Relaxed surfaces of Ga9Ti24C18Ta6O6Cs (P-62m)

Miller indices refer to the conventional cell with roughly a = 5.3 Å, c = 35.0 Å. A slab's termination, or an adsorbate's site, needn't be the most stable one. Unless it was free, the lattice is the bulk crystal's, which may come from another functional.

A (10-11) slab (54 C, 3 Cs, 27 Ga, 18 O, 18 Ta and 72 Ti atoms, net moment 10 μB), relaxed in r2SCAN with the first 73 atoms held:
192
Lattice="5.324 0 0 2.662 35.38 0 0 0 29.9633" pbc="T T F"
C 4.437 5.286 12.482
C 4.437 28.692 12.458
Ti 2.662 6.357 12.622
Ta 6.211 30.005 12.631
O 0.888 7.714 12.801
Ga 1.691 20.313 12.761
C 2.662 31.36 12.809
Ti 4.437 32.422 12.948
Ti 4.434 9.064 12.978
C 2.662 10.189 13.126
Ti 3.541 22.454 13.202
Ga 6.213 34.579 13.234
Ti 0.903 11.322 13.275
C 5.324 23.587 13.337
Ti 1.775 1.356 13.515
Ti 7.1 24.714 13.488
Ga 4.603 13.483 13.559
C 5.324 2.418 13.655
O 3.549 26.064 13.664
Ta 3.549 3.773 13.833
Ti 5.324 27.421 13.841
C 1.775 5.086 14.006
Cs 2.662 16.789 13.994
C 7.099 28.491 13.982
Ti 5.324 6.157 14.146
Ta 3.549 29.805 14.154
O 3.549 7.514 14.324
C 5.324 31.16 14.332
Ga 4.603 20.094 14.428
Ti 1.776 8.864 14.5
Ti 7.099 32.221 14.472
C 5.324 9.99 14.65
Ti 6.227 22.255 14.712
Ti 3.541 11.124 14.785
Ga 3.551 34.379 14.753
C 2.662 23.388 14.861
Ti 4.437 1.156 15.039
Ti 4.434 24.514 15.009
C 2.662 2.217 15.179
Ga 1.691 13.264 15.226
O 6.212 25.863 15.186
Ta 0.887 3.572 15.357
Ti 2.662 27.221 15.365
C 4.437 4.886 15.529
C 4.437 28.291 15.506
Ti 2.662 5.956 15.67
Ta 6.211 29.604 15.678
O 0.887 7.313 15.849
C 2.662 30.96 15.856
Ti 4.438 8.663 16.028
Ti 4.437 32.021 15.996
Ga 1.691 19.875 16.095
C 2.662 9.79 16.174
Ti 3.541 22.057 16.222
Ti 0.879 10.92 16.337
Ga 6.208 34.178 16.279
C 5.324 23.186 16.385
Ga 4.353 13.101 16.464
Ti 7.1 24.314 16.53
Ti 1.775 0.955 16.563
C 5.324 2.017 16.702
O 3.549 25.663 16.709
Ta 3.549 3.372 16.881
Ti 5.324 27.02 16.889
C 7.099 28.091 17.029
C 1.775 4.686 17.053
Ti 5.324 5.756 17.194
Ta 3.549 29.404 17.202
Ga 4.353 19.713 17.333
O 3.55 7.113 17.372
C 5.324 30.759 17.38
Ti 1.772 8.463 17.55
Ti 7.099 31.821 17.52
C 5.424 32.014 8.31
Ti 7.056 32.981 8.432
O 3.221 8.38 8.515
Ti 1.666 9.569 8.744
C 5.324 10.829 8.682
Ti 6.455 23.018 8.769
Ti 4.312 2.028 8.944
C 2.78 24.175 8.85
C 2.591 3.021 9.08
Ti 3.791 12.109 9.057
Ti 4.515 25.339 9.134
Ga 3.204 35.143 9.091
Ga 4.99 20.733 9.258
Ta 0.907 4.371 9.363
C 4.519 5.696 9.422
Cs 5.442 17.114 9.373
O 6.244 26.622 9.36
C 4.367 29.019 9.395
Ti 2.68 27.853 9.469
Ti 2.937 6.832 9.602
Ta 6.05 30.519 9.595
C 2.562 31.723 9.714
Ti 4.348 32.797 9.792
O 0.839 8.262 9.91
Ti 4.394 9.488 9.878
Ga 2.123 20.599 9.938
Ga 2.304 14.18 10.001
C 2.671 10.674 10.087
Ga 6.062 34.993 10.086
Ti 3.62 22.85 10.174
Ti 0.897 11.793 10.304
C 5.391 23.981 10.29
Ti 1.751 1.758 10.415
Ti 7.159 25.12 10.418
C 5.322 2.888 10.54
Ta 3.535 4.176 10.729
O 3.587 26.465 10.652
Ti 5.322 27.853 10.665
C 1.793 5.493 10.89
Ga 4.7 13.976 10.939
C 7.069 28.932 10.878
Ti 5.38 6.606 11.054
Ta 3.475 30.243 11.063
C 5.281 31.542 11.237
O 3.537 7.888 11.304
Ti 7.058 32.684 11.44
Ti 1.744 9.298 11.487
C 5.3 10.408 11.633
Ga 4.318 20.329 11.705
Ti 6.231 22.648 11.673
Ti 3.537 11.549 11.803
C 2.685 23.785 11.845
Ga 3.568 34.767 11.794
Ti 4.429 1.557 11.955
Ti 4.464 24.919 11.985
C 2.661 2.632 12.113
O 6.221 26.242 12.237
Ta 0.888 3.972 12.287
Ti 2.681 27.608 12.316
Ga 1.73 13.702 12.391
C 5.317 9.59 17.689
Ti 3.554 10.752 17.833
Ti 6.223 21.868 17.759
Ga 3.579 33.979 17.75
Ga 1.559 13.005 17.882
C 2.681 23.001 17.89
Ti 4.452 24.125 18.043
Ti 4.426 0.758 18.137
O 6.21 25.481 18.156
C 2.658 1.831 18.265
Ta 0.897 3.165 18.441
Ti 2.633 26.796 18.458
C 4.439 4.472 18.592
C 4.411 27.895 18.582
Ta 6.211 29.174 18.727
Ti 2.641 5.539 18.763
O 0.922 6.939 18.854
Ga 1.979 19.501 18.858
C 2.648 30.524 18.931
Cs 3.478 16.127 19.024
Ti 4.448 8.237 19.075
Ti 4.423 31.571 19.12
C 2.7 9.381 19.239
Ti 3.603 21.653 19.272
Ti 0.93 10.512 19.352
C 5.371 22.79 19.45
Ga 6.068 33.762 19.423
Ga 4.746 12.686 19.632
Ti 1.824 23.924 19.623
Ti 1.736 0.557 19.688
O 3.571 25.263 19.738
Ga 4.964 19.368 19.804
C 5.309 1.686 19.862
Ta 3.523 2.98 20.028
Ti 5.328 26.566 20.037
C 7.074 27.711 20.13
C 1.759 4.29 20.175
Ti 5.307 5.43 20.206
O 3.526 6.659 20.286
Ga 2.297 12.676 20.279
Ta 3.545 28.979 20.251
Ti 1.721 8.034 20.442
Ga 3.199 33.628 20.439
Ti 7.041 31.368 20.544
C 5.275 30.305 20.567
C 5.365 9.183 20.66
Ti 6.437 21.481 20.684
Ti 3.723 10.331 20.762
C 2.765 22.614 20.889
Ti 4.474 23.81 20.915
O 6.221 25.091 21.013
Ti 4.293 0.438 21.168
C 2.566 1.455 21.306
Ti 2.688 26.398 21.346
Ta 0.876 2.844 21.376
C 4.479 4.215 21.639
Ti 2.868 5.335 21.612
C 4.412 27.547 21.631
Ta 6.083 28.736 21.669

A (10-13) slab (54 C, 3 Cs, 27 Ga, 18 O, 18 Ta and 72 Ti atoms, net moment 6.7 μB), relaxed in r2SCAN with the first 71 atoms held:
192
Lattice="5.324 0 0 2.662 37.707 0 0 0 29.154" pbc="T T F"
Ti 2.662 2.582 12.316
C 5.324 6.741 12.304
Ta 6.211 27.778 12.339
O 3.549 23.703 12.385
C 2.662 36.217 12.363
Ti 6.227 19.754 12.479
Ga 3.546 32.633 12.601
Ti 3.565 7.805 12.724
O 0.887 3.856 12.817
C 2.662 29.049 12.84
C 2.662 20.817 12.899
Ti 5.324 24.977 12.887
Ta 6.211 37.488 12.864
Ga 1.691 17.11 13.244
Ti 4.437 30.045 13.233
C 1.775 1.014 13.35
Ti 4.438 5.123 13.315
Ti 4.434 21.873 13.315
C 7.099 25.981 13.283
Ti 7.099 34.657 13.4
Ga 1.941 9.832 13.523
Ti 5.324 2.018 13.746
C 2.662 6.179 13.735
O 6.212 23.14 13.814
Ta 3.549 27.214 13.769
C 5.324 35.653 13.792
Ti 3.541 19.195 13.896
Ga 6.213 32.068 14.033
Ti 0.879 7.246 14.14
O 3.549 3.291 14.249
C 5.324 20.252 14.328
Ti 2.662 24.414 14.317
C 5.324 28.485 14.27
Ta 3.549 36.925 14.294
Ga 4.353 16.652 14.405
Ti 1.776 4.557 14.75
Cs 5.324 12.934 14.746
Ti 1.776 21.31 14.742
C 4.437 25.418 14.712
Ti 7.099 29.481 14.663
C 4.437 0.45 14.78
Ti 4.437 34.093 14.829
Ga 4.353 9.215 15.087
Ti 2.662 1.454 15.176
C 5.324 5.615 15.164
O 3.549 22.576 15.243
Ta 6.211 26.65 15.198
C 2.662 35.089 15.222
Ti 6.203 18.621 15.352
Ga 3.551 31.506 15.459
Ti 3.541 6.672 15.596
O 0.888 2.728 15.678
Ti 5.324 23.849 15.746
C 2.662 27.922 15.7
Ta 6.211 36.361 15.723
C 2.662 19.688 15.757
Ga 1.941 16.035 15.969
C 1.775 24.854 16.142
Ti 4.437 28.917 16.093
Ti 4.434 3.994 16.177
Ga 1.691 8.758 16.248
Ti 4.438 20.745 16.177
C 4.437 37.593 16.21
Ti 7.099 33.529 16.259
Ti 5.324 0.891 16.605
C 2.662 5.05 16.594
Ta 3.549 26.086 16.628
O 6.211 22.012 16.675
C 5.324 34.526 16.652
Ti 3.565 18.063 16.769
Ga 6.208 30.942 16.891
Ti 3.796 21.332 8.349
C 5.468 30.653 8.576
Ta 0.847 1.508 8.72
C 5.398 22.428 8.667
Ti 2.851 26.437 8.744
O 3.291 5.512 8.814
Ti 1.026 9.502 8.847
Ti 7.044 31.652 8.937
Ga 5.704 34.049 8.903
C 4.512 2.636 9.033
C 4.438 27.528 8.983
Ga 4.711 18.664 9.203
Ti 1.721 23.508 9.172
Ti 4.389 36.384 9.151
Ti 1.808 6.694 9.253
C 5.365 7.898 9.424
C 2.65 37.433 9.384
Ti 2.919 3.756 9.484
Ta 6.1 28.939 9.514
Ti 6.245 20.844 9.704
O 3.532 24.854 9.671
Ga 3.339 33.772 9.804
C 2.605 30.147 9.923
Ta 3.586 0.936 10.013
Ti 3.607 8.922 9.988
C 2.696 21.927 10.017
O 0.882 5.066 10.123
Ti 5.318 26.05 10.059
Ga 4.933 11.365 10.155
Cs 2.517 14.547 10.152
Ti 4.408 31.194 10.196
Ga 1.811 18.319 10.276
C 1.807 2.169 10.445
Ti 4.48 6.272 10.381
C 7.093 27.114 10.359
Ti 4.446 23.017 10.45
Ti 7.1 35.863 10.492
Ti 5.388 3.242 10.842
Ta 3.503 28.381 10.849
C 2.678 7.318 10.937
C 5.329 36.828 10.913
Ga 2.076 10.941 10.965
O 6.239 24.235 10.968
Ti 3.547 20.316 11.079
C 5.297 29.601 11.338
Ga 6.237 33.14 11.268
Ta 0.908 0.371 11.445
O 3.541 4.374 11.414
Ti 0.894 8.424 11.404
C 5.333 21.393 11.493
Ti 2.666 25.548 11.455
Ga 4.475 17.719 11.729
C 4.438 26.559 11.846
Ti 7.084 30.617 11.814
C 4.443 1.588 11.888
Ti 1.758 5.692 11.906
Ti 1.804 22.446 11.88
Ti 4.441 35.23 11.953
Ga 4.42 10.333 12.429
Ti 0.888 6.153 17.005
O 3.558 2.146 17.052
Ga 4.498 15.536 17.052
C 5.33 27.331 17.134
C 5.306 19.122 17.182
Ta 3.566 35.787 17.187
Ti 2.639 23.263 17.262
Ti 1.759 3.442 17.523
Ti 7.113 28.334 17.521
Ga 4.371 8.317 17.575
Ti 1.742 20.173 17.574
C 4.44 24.291 17.617
Ti 4.415 32.929 17.665
C 7.114 37.011 17.655
Ti 2.687 0.315 18.027
C 5.336 4.487 18.037
O 3.526 21.495 18.106
Ta 6.246 25.5 18.062
Ti 6.199 17.445 18.175
C 2.643 33.967 18.151
Ga 2.136 14.807 18.293
Ti 3.576 5.536 18.426
Ga 3.535 30.32 18.431
O 0.921 1.639 18.505
C 2.656 18.5 18.623
C 2.679 26.789 18.6
Ta 6.176 35.191 18.636
Ti 5.373 22.663 18.661
Ti 4.475 27.734 18.957
Ti 4.377 19.618 19.1
C 1.809 23.712 19.094
C 4.436 36.442 19.13
Ti 4.475 2.885 19.172
Ga 2.043 7.606 19.203
Ga 5.169 14.497 19.343
Ti 7.067 32.389 19.255
C 2.679 3.929 19.405
Ti 3.771 16.863 19.395
O 6.151 20.822 19.359
Ta 3.597 24.971 19.496
Ti 2.666 37.509 19.46
Cs 2.72 11.379 19.632
Ga 6.093 29.831 19.585
C 5.269 33.409 19.56
Ti 0.926 4.982 19.842
O 3.55 1.023 19.868
Ga 4.912 7.476 19.884
C 5.321 18.051 19.973
Ta 3.448 34.598 19.988
Ti 2.93 22.163 20.075
C 5.316 26.182 20.116
Ti 1.799 2.301 20.204
Ti 1.662 19.283 20.186
Ti 7.015 27.21 20.347
C 4.522 23.266 20.502
Ti 4.44 31.884 20.513
C 7.113 36.014 20.508
C 0.273 3.342 20.724
O 3.215 20.378 20.699
Ti 5.51 37.092 20.741
Ta 6.179 24.402 20.802
C 2.828 32.822 20.87

A (10-12) slab (54 C, 3 Cs, 27 Ga, 18 O, 18 Ta and 72 Ti atoms, net moment 6 μB), relaxed in r2SCAN with the first 68 atoms held:
192
Lattice="5.324 0 0 0 36.2701 0 0 0 29.5932" pbc="T T F"
O 0.888 6.939 12.47
C 2.662 31.177 12.485
C 0 1.577 12.649
O 3.55 25.815 12.664
Ti 4.434 8.255 12.816
Ga 4.353 19.76 12.811
Ti 4.437 32.212 12.757
Ta 3.549 2.899 12.997
Ti 0 27.139 13.013
C 2.662 9.353 13.104
Ti 0.879 21.908 13.212
C 1.775 4.18 13.334
C 1.775 28.183 13.287
Ga 0.889 34.317 13.308
Ti 0.903 10.458 13.395
C 2.662 23.008 13.516
Ti 0 5.224 13.608
Ta 3.549 29.464 13.624
Ti 4.438 24.108 13.802
Ti 4.437 0.151 13.863
Ga 4.603 12.566 13.949
O 3.549 6.548 13.955
Ga 1.691 19.442 14.018
C 0 30.786 13.971
C 2.662 1.186 14.136
O 0.887 25.424 14.15
Ti 1.775 31.821 14.243
Ti 1.776 7.865 14.3
Ta 0.887 2.508 14.483
Ti 2.662 26.748 14.499
C 0 8.964 14.591
Ti 3.541 21.51 14.725
C 4.437 3.789 14.82
Cs 2.662 15.791 14.797
C 4.437 27.792 14.773
Ga 3.546 33.926 14.797
Ti 3.541 10.071 14.868
C 0 22.617 15.002
Ti 2.662 4.833 15.094
Ta 0.887 29.073 15.11
Ti 1.776 23.716 15.293
Ti 1.775 36.03 15.35
O 0.887 6.157 15.443
C 2.662 30.395 15.458
C 0 0.795 15.622
Ga 1.691 12.139 15.575
Ga 4.603 19.015 15.644
O 3.549 25.033 15.638
Ti 4.437 31.431 15.73
Ti 4.438 7.473 15.791
Ta 3.549 2.117 15.969
Ti 0 26.357 15.985
C 2.662 8.573 16.077
Ti 0.903 21.123 16.198
C 1.775 3.398 16.306
C 1.775 27.401 16.26
Ga 0.889 33.534 16.285
Ti 0.879 9.673 16.381
C 2.662 22.228 16.489
Ti 0 4.442 16.581
Ta 3.549 28.683 16.597
Ga 4.353 11.821 16.782
Ti 4.434 23.326 16.778
Ti 4.437 35.639 16.836
O 3.55 5.766 16.929
C 0 30.004 16.944
C 2.662 0.405 17.108
O 0.888 24.643 17.124
C 2.377 2.822 8.23
Ti 1.655 33.35 8.436
O 1.243 26.887 8.47
Ta 0.79 4.036 8.634
Ti 1.683 9.357 8.57
C 0.043 10.472 8.762
Ti 2.791 28.063 8.787
C 4.484 29.291 8.807
C 4.415 5.416 8.854
Ti 3.668 22.902 8.954
Ti 3.709 11.569 9.099
Ga 2.249 20.508 9.088
C 5.297 24.048 9.142
Ga 3.296 35.357 9.162
Ti 1.735 1.363 9.333
Ti 2.751 6.511 9.324
Ta 0.81 30.664 9.258
Ti 1.536 25.218 9.408
C 2.612 31.938 9.396
C 5.291 2.443 9.611
O 0.947 7.796 9.599
Ta 3.467 3.662 9.833
O 3.623 26.67 9.846
Ti 4.371 32.976 9.764
Ti 4.514 8.994 9.905
Cs 5.038 16.801 9.918
Ga 4.673 20.453 9.908
Ti 0.07 27.877 9.879
C 2.699 10.142 10.141
C 1.745 4.964 10.266
Ti 0.905 22.604 10.302
C 1.776 29.017 10.258
Ga 0.751 35.127 10.295
Ga 2.283 13.663 10.351
Ti 5.313 6.085 10.542
Ti 0.925 11.27 10.476
C 2.663 23.765 10.502
Ta 3.52 30.294 10.575
Ti 4.43 1.002 10.833
Ti 4.417 24.86 10.845
O 3.532 7.303 11.01
C 5.313 31.546 10.963
C 2.653 2.008 11.107
Ga 4.671 13.348 11.196
O 0.912 26.122 11.186
Ti 1.754 32.662 11.276
Ti 1.788 8.665 11.35
Ta 0.887 3.334 11.504
Ga 1.681 19.953 11.46
Ti 2.714 27.551 11.504
C 0.005 9.753 11.651
C 4.421 4.583 11.804
Ti 3.538 22.239 11.778
C 4.468 28.577 11.774
Ti 3.548 10.875 11.947
Ga 3.584 34.713 11.854
C 5.308 23.38 12.041
Ti 2.65 5.607 12.059
Ta 0.901 29.858 12.103
Ti 1.778 24.478 12.284
Ti 1.774 0.546 12.352
Ga 1.71 12.91 12.721
Ga 1.71 18.671 16.873
Ti 1.774 31.035 17.241
Ti 1.778 7.104 17.309
Ta 0.901 1.723 17.49
Ti 2.65 25.974 17.534
C 5.308 8.201 17.552
Ti 3.548 20.706 17.646
Ga 3.584 33.138 17.74
C 4.468 3.004 17.819
Ti 3.538 9.342 17.815
C 4.421 26.999 17.789
C 0.005 21.828 17.942
Ti 2.714 4.031 18.09
Ga 1.681 11.628 18.133
Ta 0.887 28.247 18.09
Ti 1.788 22.917 18.243
Ti 1.754 35.189 18.317
O 0.912 5.459 18.407
Ga 4.671 18.233 18.397
C 2.653 29.573 18.487
C 5.313 0.036 18.63
O 3.532 24.279 18.583
Ti 4.417 6.721 18.748
Ti 4.43 30.58 18.76
Ta 3.52 1.288 19.018
C 2.663 7.816 19.091
Ti 0.925 20.312 19.117
Ti 5.313 25.496 19.051
Ga 2.283 17.918 19.242
C 1.776 2.564 19.335
Ti 0.905 8.977 19.291
C 1.745 26.618 19.327
Ga 0.751 32.725 19.298
C 2.699 21.439 19.452
Ti 0.07 3.704 19.714
O 3.623 4.911 19.748
Ga 4.673 11.129 19.685
Cs 5.038 14.781 19.675
Ti 4.514 22.587 19.688
Ta 3.467 27.919 19.76
Ti 4.371 34.875 19.829
O 0.947 23.785 19.994
C 5.291 29.139 19.982
Ti 1.536 6.363 20.185
C 2.612 35.913 20.197
Ta 0.81 0.917 20.336
Ti 2.751 25.07 20.269
Ti 1.735 30.219 20.26
Ga 3.296 32.495 20.432
C 5.297 7.534 20.451
Ga 2.249 11.073 20.505
Ti 3.709 20.012 20.494
Ti 3.668 8.679 20.639
C 4.415 26.165 20.74
C 4.484 2.29 20.787
Ti 2.791 3.518 20.806
C 0.043 21.109 20.832
Ti 1.683 22.224 21.023
Ta 0.79 27.545 20.959
O 1.243 4.694 21.123
Ti 1.655 34.501 21.157
C 2.377 28.759 21.363
